Relaxed structures from a DFT study of TaH2 adsorbed on Si-terminated TaSi2(10-12)

They can include metastable forms and reference structures, such as a clean host or a free molecule. Learned potentials proposed many of the starting structures, and made any amorphous part.

A slab (H2Si60Ta28), relaxed in rev-vdW-DF2 with the first 45 atoms held:
90
Lattice="14.3049 0 0 -4.6427 10.6756 0 0 0 22.5" pbc="T T F"
Si 10.787 1.638 6
Si 6.519 2.264 6.038
Si -0.298 5.197 6
Si 9.74 5.822 6.038
Si 2.923 8.755 6
Si -1.344 9.381 6.038
Si 13.721 0.529 6.488
Si 2.636 4.087 6.488
Si 5.857 7.646 6.488
Ta 8.317 0.564 6.88
Si 4.068 1.101 6.86
Ta 11.538 4.123 6.88
Si 7.289 4.66 6.86
Ta 0.454 7.681 6.88
Si 10.509 8.218 6.86
Ta 0.257 3.004 7.31
Ta 3.478 6.563 7.31
Ta 6.698 10.121 7.31
Ta 1.67 0.107 7.74
Ta 4.891 3.665 7.74
Ta 8.112 7.224 7.74
Si 9.069 3.049 7.759
Si -2.015 6.607 7.759
Si 1.205 10.166 7.759
Si 12.182 1.921 8.132
Si 1.098 5.48 8.132
Si 4.319 9.038 8.132
Si 6.761 2.045 8.581
Si 2.493 2.671 8.62
Si 9.981 5.604 8.581
Si 5.714 6.229 8.62
Si -1.103 9.162 8.581
Si 8.935 9.788 8.62
Si 9.695 0.936 9.069
Si -1.389 4.494 9.069
Si 1.831 8.053 9.069
Si 0.042 1.508 9.442
Si 3.263 5.067 9.442
Si 6.483 8.625 9.442
Ta 4.291 0.971 9.461
Ta 7.512 4.53 9.461
Ta 10.733 8.088 9.461
Ta 10.536 3.411 9.891
Ta -0.548 6.97 9.891
Ta 2.672 10.528 9.891
Ta 11.944 0.518 10.303
Si 5.04 3.439 10.298
Ta 0.845 4.072 10.296
Si 8.281 7.037 10.329
Ta 4.082 7.618 10.32
Si -2.82 10.561 10.311
Si 8.188 2.304 10.7
Si 11.405 5.875 10.728
Si 0.315 9.442 10.683
Si 5.973 6.019 11.103
Si 12.768 3.084 11.166
Si 1.694 6.603 11.15
Si 4.928 10.163 11.179
Si 2.694 2.479 11.275
Si 9.114 9.585 11.265
Si 8.912 4.925 11.566
Si 5.647 1.363 11.707
Si -2.173 8.475 11.682
Ta 0.278 1.429 12.037
Ta 3.56 4.969 12.053
Ta 6.714 8.472 12.052
Si 2.468 9.044 12.141
Si 10.393 1.921 12.209
Si -0.686 5.467 12.214
Ta 3.335 0.24 12.368
Ta 6.543 3.779 12.37
Ta 9.822 7.379 12.408
Ta 7.904 0.841 12.801
Ta 0.066 8.028 12.82
Si 1.164 3.871 12.941
Si 12.183 0.241 12.951
Ta 11.078 4.51 12.973
Si 4.247 7.437 13.001
Si -3.651 9.843 13.177
Si 4.176 2.643 13.259
Si 6.15 6.094 13.488
Si 12.752 2.632 13.573
Si 1.803 6.315 13.573
Si -2.132 6.91 13.626
Si 4.87 9.726 13.607
Si 1.006 10.426 13.622
Si 8.67 3 13.796
Ta 8.63 5.494 13.985
H 9.114 7.38 14.186
H 10.359 5.045 14.706

A slab (H2Si60Ta28), relaxed in rev-vdW-DF2 with the first 45 atoms held:
90
Lattice="14.3049 0 0 -4.6427 10.6756 0 0 0 22.5" pbc="T T F"
Si 10.787 1.638 6
Si 6.519 2.264 6.038
Si -0.298 5.197 6
Si 9.74 5.822 6.038
Si 2.923 8.755 6
Si -1.344 9.381 6.038
Si 13.721 0.529 6.488
Si 2.636 4.087 6.488
Si 5.857 7.646 6.488
Ta 8.317 0.564 6.88
Si 4.068 1.101 6.86
Ta 11.538 4.123 6.88
Si 7.289 4.66 6.86
Ta 0.454 7.681 6.88
Si 10.509 8.218 6.86
Ta 0.257 3.004 7.31
Ta 3.478 6.563 7.31
Ta 6.698 10.121 7.31
Ta 1.67 0.107 7.74
Ta 4.891 3.665 7.74
Ta 8.112 7.224 7.74
Si 9.069 3.049 7.759
Si -2.015 6.607 7.759
Si 1.205 10.166 7.759
Si 12.182 1.921 8.132
Si 1.098 5.48 8.132
Si 4.319 9.038 8.132
Si 6.761 2.045 8.581
Si 2.493 2.671 8.62
Si 9.981 5.604 8.581
Si 5.714 6.229 8.62
Si -1.103 9.162 8.581
Si 8.935 9.788 8.62
Si 9.695 0.936 9.069
Si -1.389 4.494 9.069
Si 1.831 8.053 9.069
Si 0.042 1.508 9.442
Si 3.263 5.067 9.442
Si 6.483 8.625 9.442
Ta 4.291 0.971 9.461
Ta 7.512 4.53 9.461
Ta 10.733 8.088 9.461
Ta 10.536 3.411 9.891
Ta -0.548 6.97 9.891
Ta 2.672 10.528 9.891
Ta 11.954 0.493 10.306
Si 5.037 3.437 10.31
Ta 0.858 4.079 10.316
Si 8.275 7.001 10.302
Ta 4.086 7.647 10.32
Si -2.818 10.558 10.313
Si 8.16 2.313 10.709
Si 11.405 5.891 10.716
Si 0.318 9.44 10.702
Si 12.785 3.094 11.191
Si 1.694 6.652 11.184
Si 9.16 9.565 11.235
Si 4.897 10.178 11.181
Si 2.694 2.455 11.258
Si 5.915 6.017 11.258
Si 5.682 1.355 11.711
Si 8.896 4.928 11.677
Si -2.217 8.472 11.717
Ta 0.261 1.402 12.035
Si 10.348 1.91 11.961
Ta 3.506 4.969 12.032
Ta 6.752 8.523 11.999
Si -0.691 5.486 12.221
Si 2.548 9.039 12.257
Ta 3.343 0.228 12.38
Ta 6.54 3.796 12.396
Ta 9.762 7.35 12.391
Ta 11.117 4.434 12.851
Ta 0.038 8.039 12.851
Si 12.139 0.303 12.985
Ta 7.989 0.979 12.969
Si 1.133 3.834 12.956
Si 4.338 7.433 12.959
Si 4.148 2.667 13.236
Si 7.399 6.233 13.216
Si -3.727 9.798 13.231
Si 12.791 2.645 13.638
Si 1.667 6.212 13.595
Si -2.231 6.872 13.625
Si 5.205 9.856 13.604
Si 0.997 10.429 13.615
Si 8.75 3.522 13.696
Ta 10.327 1.652 14.517
H 8.49 1.178 14.803
H 10.354 1.4 16.313

A slab (H2Si60Ta28), relaxed in rev-vdW-DF2 with the first 45 atoms held:
90
Lattice="14.3049 0 0 -4.6427 10.6756 0 0 0 22.5" pbc="T T F"
Si 10.787 1.638 6
Si 6.519 2.264 6.038
Si -0.298 5.197 6
Si 9.74 5.822 6.038
Si 2.923 8.755 6
Si -1.344 9.381 6.038
Si 13.721 0.529 6.488
Si 2.636 4.087 6.488
Si 5.857 7.646 6.488
Ta 8.317 0.564 6.88
Si 4.068 1.101 6.86
Ta 11.538 4.123 6.88
Si 7.289 4.66 6.86
Ta 0.454 7.681 6.88
Si 10.509 8.218 6.86
Ta 0.257 3.004 7.31
Ta 3.478 6.563 7.31
Ta 6.698 10.121 7.31
Ta 1.67 0.107 7.74
Ta 4.891 3.665 7.74
Ta 8.112 7.224 7.74
Si 9.069 3.049 7.759
Si -2.015 6.607 7.759
Si 1.205 10.166 7.759
Si 12.182 1.921 8.132
Si 1.098 5.48 8.132
Si 4.319 9.038 8.132
Si 6.761 2.045 8.581
Si 2.493 2.671 8.62
Si 9.981 5.604 8.581
Si 5.714 6.229 8.62
Si -1.103 9.162 8.581
Si 8.935 9.788 8.62
Si 9.695 0.936 9.069
Si -1.389 4.494 9.069
Si 1.831 8.053 9.069
Si 0.042 1.508 9.442
Si 3.263 5.067 9.442
Si 6.483 8.625 9.442
Ta 4.291 0.971 9.461
Ta 7.512 4.53 9.461
Ta 10.733 8.088 9.461
Ta 10.536 3.411 9.891
Ta -0.548 6.97 9.891
Ta 2.672 10.528 9.891
Ta 11.948 0.517 10.319
Si 5.053 3.437 10.315
Ta 0.862 4.091 10.317
Si 8.278 6.992 10.301
Ta 4.09 7.611 10.297
Si -2.828 10.557 10.303
Si 8.169 2.336 10.723
Si 11.401 5.881 10.7
Si 0.294 9.43 10.707
Si 4.939 10.195 11.139
Si 12.777 3.086 11.171
Si 5.939 6.001 11.227
Si 1.688 6.632 11.185
Si 2.691 2.475 11.26
Si 9.154 9.579 11.253
Si 5.668 1.347 11.727
Si 8.866 4.911 11.714
Si -2.213 8.475 11.716
Ta 0.285 1.408 12.034
Ta 3.521 4.986 12.035
Ta 6.755 8.503 12
Si 2.463 8.988 11.975
Si 10.396 1.934 12.225
Si -0.681 5.495 12.235
Ta 3.301 0.248 12.387
Ta 6.538 3.788 12.398
Ta 9.765 7.346 12.38
Ta 7.935 0.812 12.886
Si 1.133 3.895 12.947
Ta 11.119 4.483 12.853
Si 4.358 7.524 12.929
Ta 0.06 8.038 12.881
Si 12.208 0.356 12.956
Si 4.153 2.689 13.223
Si 7.334 6.228 13.23
Si -3.712 9.778 13.245
Si 12.866 2.779 13.59
Si 8.86 3.313 13.624
Si 1.902 6.403 13.631
Si -2.236 6.876 13.627
Si 5.22 9.777 13.633
Si 0.743 10.412 13.735
Ta 2.894 9.224 14.411
H 7.883 0.392 14.797
H 4.739 9.338 15.234

A slab (H2Si60Ta28), relaxed in rev-vdW-DF2 with the first 45 atoms held:
90
Lattice="14.3049 0 0 -4.6427 10.6756 0 0 0 22.5" pbc="T T F"
Si 10.787 1.638 6
Si 6.519 2.264 6.038
Si -0.298 5.197 6
Si 9.74 5.822 6.038
Si 2.923 8.755 6
Si -1.344 9.381 6.038
Si 13.721 0.529 6.488
Si 2.636 4.087 6.488
Si 5.857 7.646 6.488
Ta 8.317 0.564 6.88
Si 4.068 1.101 6.86
Ta 11.538 4.123 6.88
Si 7.289 4.66 6.86
Ta 0.454 7.681 6.88
Si 10.509 8.218 6.86
Ta 0.257 3.004 7.31
Ta 3.478 6.563 7.31
Ta 6.698 10.121 7.31
Ta 1.67 0.107 7.74
Ta 4.891 3.665 7.74
Ta 8.112 7.224 7.74
Si 9.069 3.049 7.759
Si -2.015 6.607 7.759
Si 1.205 10.166 7.759
Si 12.182 1.921 8.132
Si 1.098 5.48 8.132
Si 4.319 9.038 8.132
Si 6.761 2.045 8.581
Si 2.493 2.671 8.62
Si 9.981 5.604 8.581
Si 5.714 6.229 8.62
Si -1.103 9.162 8.581
Si 8.935 9.788 8.62
Si 9.695 0.936 9.069
Si -1.389 4.494 9.069
Si 1.831 8.053 9.069
Si 0.042 1.508 9.442
Si 3.263 5.067 9.442
Si 6.483 8.625 9.442
Ta 4.291 0.971 9.461
Ta 7.512 4.53 9.461
Ta 10.733 8.088 9.461
Ta 10.536 3.411 9.891
Ta -0.548 6.97 9.891
Ta 2.672 10.528 9.891
Ta 11.942 0.506 10.317
Si 5.045 3.441 10.314
Ta 0.861 4.068 10.298
Si 8.262 6.997 10.306
Ta 4.071 7.628 10.294
Si -2.804 10.58 10.331
Si 8.178 2.321 10.691
Si 11.41 5.865 10.696
Si 0.324 9.426 10.696
Si 9.188 9.575 11.103
Si 12.785 3.055 11.181
Si 1.683 6.641 11.173
Si 4.915 10.17 11.162
Si 2.672 2.462 11.262
Si 5.917 6.033 11.277
Si -2.187 8.486 11.6
Si 5.682 1.343 11.701
Si 8.868 4.915 11.707
Ta 3.504 4.983 12.033
Ta 0.265 1.355 12.052
Ta 6.776 8.529 12.056
Si 10.334 1.951 12.157
Si -0.681 5.489 12.205
Si 2.535 9.02 12.201
Ta 3.388 0.244 12.385
Ta 6.557 3.792 12.376
Ta 9.776 7.332 12.384
Ta 7.92 0.904 12.836
Ta 11.128 4.443 12.819
Si 1.103 3.803 12.947
Si 4.378 7.419 12.937
Ta 0.017 8.048 12.883
Si 12.102 0.35 12.979
Si 4.203 2.714 13.172
Si 7.395 6.201 13.261
Si 9.354 9.651 13.491
Si 12.754 2.651 13.607
Si 8.87 3.312 13.631
Si 1.666 6.193 13.576
Si 4.991 9.838 13.586
Si 1.061 10.401 13.645
Si -2.277 6.677 13.74
H 2.574 0.344 14.062
Ta -2.569 9.17 14.122
H -2.649 9.714 15.843
